Relaxed structures from a DFT study of the aqueous equilibrium C2HO4⁻ ⇌ C2O4²⁻ + H⁺; ligand, in any protonation state: oxalate

They can include metastable forms and fragments. Learned potentials proposed many of the starting structures.

A dissolved species (2 C and 4 O atoms, charge -2, singlet), relaxed in B3LYP-D4 in a continuum of water:
6
pbc="F F F"
O 0.478 0.503 -1.609
C 0.292 -0.296 -0.65
O 0.54 -1.533 -0.655
C -0.292 0.296 0.65
O 0.532 0.731 1.501
O -1.549 0.299 0.764

A dissolved species with 12 outer waters (2 C, 24 H and 16 O atoms, charge -2, singlet), relaxed in B3LYP-D4 in a continuum of water:
42
pbc="F F F"
O -0.255 0.146 -2.49
C -0.449 -0.526 -1.44
O -0.519 -1.779 -1.356
C -0.619 0.265 -0.132
O 0.431 0.639 0.454
O -1.799 0.454 0.265
O -0.06 2.873 -2.402
H 0.885 3.052 -2.517
H -0.13 1.884 -2.408
O 0.452 2.953 1.925
H 0.069 3.536 1.227
H 0.458 2.07 1.484
O 3.237 -5.131 0.8
H 3.779 -5.415 1.551
H 2.826 -4.279 1.096
O -1.751 2.796 3.542
H -0.903 2.828 3.026
H -1.847 1.867 3.801
O 2.092 -2.78 1.598
H 1.11 -2.81 1.495
H 2.379 -2.034 1.021
O -3.008 2.831 1.011
H -2.712 2.9 1.945
H -2.612 1.978 0.722
O 0.25 -0.844 -4.981
H 0.083 -0.481 -4.074
H 1.183 -0.65 -5.159
O 2.764 -0.644 -0.071
H 3.488 -0.09 0.257
H 1.942 -0.11 0.081
O -0.9 4.284 -0.135
H -0.628 3.762 -0.925
H -1.716 3.84 0.194
O -0.648 -2.841 1.215
H -0.668 -2.474 0.299
H -1.048 -2.144 1.778
O -0.177 -3.316 -3.647
H -0.309 -2.818 -2.807
H 0.016 -2.596 -4.283
O -1.786 -0.712 2.784
H -1.852 -0.156 1.975
H -1.047 -0.329 3.281

A dissolved species with 12 outer waters (2 C, 24 H and 16 O atoms, charge -2, singlet), relaxed in B3LYP-D4 in a continuum of water:
42
pbc="F F F"
O 0.284 -1.58 -0.406
C 0.955 -1.3 0.629
O 2.112 -1.703 0.897
C 0.29 -0.353 1.657
O 0.847 0.759 1.84
O -0.763 -0.758 2.229
O 1.311 -0.494 -4.237
H 1.719 -0.688 -5.095
H 1.423 -1.321 -3.693
O 3.879 -1.323 -1.252
H 3.548 -0.461 -1.603
H 3.329 -1.484 -0.453
O -1.31 0.436 -1.323
H -0.777 -0.343 -1.025
H -2.038 0.478 -0.66
O -3.703 2.216 2.561
H -3.321 3.07 2.307
H -3.044 1.816 3.188
O 1.681 -2.577 -2.541
H 1.117 -2.297 -1.776
H 2.577 -2.309 -2.239
O -1.875 0.945 4.133
H -1.512 0.296 3.483
H -1.135 1.586 4.224
O 0.868 2.052 -0.681
H 1.023 1.695 0.219
H 0.044 1.586 -0.959
O -3.095 0.174 0.771
H -2.373 -0.225 1.296
H -3.369 0.953 1.309
O -1.407 0.217 -4.094
H -0.469 -0.038 -4.229
H -1.479 0.309 -3.117
O 0.387 2.544 3.838
H 0.582 1.892 3.116
H 1.098 2.423 4.485
O 2.807 0.999 -2.367
H 2.127 1.376 -1.758
H 2.291 0.561 -3.079
O -1.758 -3.274 1.714
H -1.385 -2.376 1.883
H -1.487 -3.475 0.807

A dissolved species with 12 outer waters (2 C, 24 H and 16 O atoms, charge -2, singlet), relaxed in B3LYP-D4 in a continuum of water:
42
pbc="F F F"
O 0.361 -0.078 -1.278
C -0.014 -0.662 -0.227
O 0.266 -1.846 0.102
C -0.903 0.133 0.744
O -0.321 0.754 1.677
O -2.143 0.092 0.537
O -5.124 3.479 1.003
H -6.062 3.239 1.021
H -4.664 2.727 1.454
O 1.838 2.278 -0.935
H 2.154 2.042 -0.035
H 1.211 1.548 -1.131
O 2.758 -0.953 -2.295
H 1.866 -0.656 -1.989
H 3.21 -0.121 -2.56
O -3.156 -1.61 -1.454
H -2.758 -1.012 -0.783
H -2.413 -1.915 -2.018
O -1.185 -2.581 -3.242
H -1.564 -3.346 -3.699
H -0.345 -2.913 -2.839
O 1.14 -3.369 -1.968
H 0.877 -2.849 -1.165
H 1.861 -2.838 -2.347
O 3.762 -1.034 0.361
H 3.43 -1.047 -0.564
H 3.265 -0.305 0.79
O -1.513 2.174 3.671
H -1.065 1.681 2.936
H -1.266 3.101 3.537
O -3.82 1.423 2.258
H -3.257 0.928 1.612
H -3.153 1.789 2.879
O 3.807 1.619 -2.727
H 4.669 1.723 -2.298
H 3.147 1.934 -2.056
O 2.357 1.111 1.555
H 1.385 0.946 1.681
H 2.672 1.5 2.384
O -0.457 -2.739 2.602
H -0.203 -2.415 1.704
H -0.651 -1.932 3.1
